Relaxed structures: PtS2 on SiH

In the stack, the two sheets are strained by up to about 3% to share a cell.

The stack (H14Pt9S18Si14), relaxed in r2SCAN+rVV10:
55
Lattice="10.3926 0 0 -5.1963 9.0002 0 0 0 22.9568" pbc="T T F"
H 0 0 7.011
H 6.68 1.284 7.011
H 2.969 2.571 7.011
H -0.742 3.858 7.011
H 5.94 5.143 7.011
H 2.226 6.43 7.011
H -1.484 7.714 7.011
Si 0 0 8.507
Si 6.681 1.285 8.505
Si 2.969 2.572 8.505
Si -0.742 3.856 8.505
Si 5.939 5.143 8.504
Si 2.227 6.43 8.505
Si -1.485 7.714 8.505
Si 4.452 0.857 9.204
Si 0.742 2.142 9.206
Si 7.423 3.426 9.202
Si 3.712 4.716 9.2
Si 0 6 9.209
Si -3.711 7.286 9.204
Si 2.97 8.572 9.206
H 4.45 0.856 10.698
H 0.741 2.143 10.7
H 7.424 3.424 10.694
H 3.711 4.718 10.692
H 0.001 6 10.703
H -3.708 7.286 10.698
H 2.969 8.572 10.7
S 2.044 1.168 13.427
S 5.511 1.171 13.432
S 8.97 1.172 13.426
S 0.309 4.17 13.427
S 3.775 4.166 13.438
S 7.237 4.175 13.436
S -1.423 7.171 13.426
S 2.04 7.168 13.427
S 5.501 7.169 13.431
Pt 0.309 0.171 14.708
Pt 3.775 0.171 14.709
Pt 7.24 0.17 14.71
Pt -1.422 3.171 14.71
Pt 2.041 3.169 14.711
Pt 5.507 3.17 14.715
Pt -3.155 6.173 14.712
Pt 0.309 6.17 14.708
Pt 3.773 6.17 14.712
S 0.31 2.169 15.991
S 3.774 2.169 15.992
S 7.242 2.169 15.992
S -1.422 5.171 15.991
S 2.041 5.169 15.992
S 5.507 5.172 15.993
S -3.154 8.173 15.991
S 0.312 8.17 15.991
S 3.776 8.17 15.991
